Relaxed crystal structures

HgNiO2 (P63/mmc), relaxed in r2SCAN+U:
{"group": "P6_3/mmc", "cell": {"a": 3.157, "c": 11.992}, "sites": [["Ni", "2a", 0, 0, 0], ["Hg", "2c", "1/3", "2/3", 0.25], ["O", "4f", "1/3", "2/3", 0.084]]}

Hg15Ni13O28 (P-3), relaxed in r2SCAN:
{"group": "P-3", "cell": {"a": 8.366, "c": 12.038}, "sites": [["Hg", "1a", 0, 0, 0], ["Ni", "6g", 0.2931, 0.8566, -0.0002], ["Ni", "1b", 0, 0, 0.5], ["Ni", "6g", 0.2863, 0.8573, 0.4998], ["O", "6g", 0.2159, 0.2712, 0.0879], ["Hg", "6g", 0.1962, 0.2457, 0.2535], ["O", "6g", 0.1903, 0.2378, 0.4193], ["O", "6g", 0.6241, 0.5267, 0.0839], ["Hg", "6g", 0.6213, 0.525, 0.2507], ["O", "6g", 0.6197, 0.524, 0.4177], ["O", "2d", "1/3", "2/3", 0.0823], ["Hg", "2d", "1/3", "2/3", 0.2494], ["O", "2d", "1/3", "2/3", 0.4168]]}

Hg5Ni3O8 (R-3m), relaxed in r2SCAN:
{"group": "R-3m", "cell": {"a": 6.53, "c": 18.053}, "sites": [["Hg", "3a", 0, 0, 0], ["Ni", "9e", 0.5, 0, 0], ["Hg", "3b", 0, 0, 0.5], ["Hg", "9d", 0.5, 0, 0.5], ["O", "18h", 0.8148, 0.1852, 0.0568], ["O", "6c", 0, 0, 0.3895]]}

HgNiO2 (P63/mmc), relaxed in r2SCAN+U:
{"group": "P6_3/mmc", "cell": {"a": 3.158, "c": 23.975}, "sites": [["Hg", "2a", 0, 0, 0], ["Hg", "2d", "1/3", "2/3", 0.75], ["Ni", "4f", "1/3", "2/3", 0.125], ["O", "4e", 0, 0, 0.0829], ["O", "4f", "1/3", "2/3", 0.667]]}
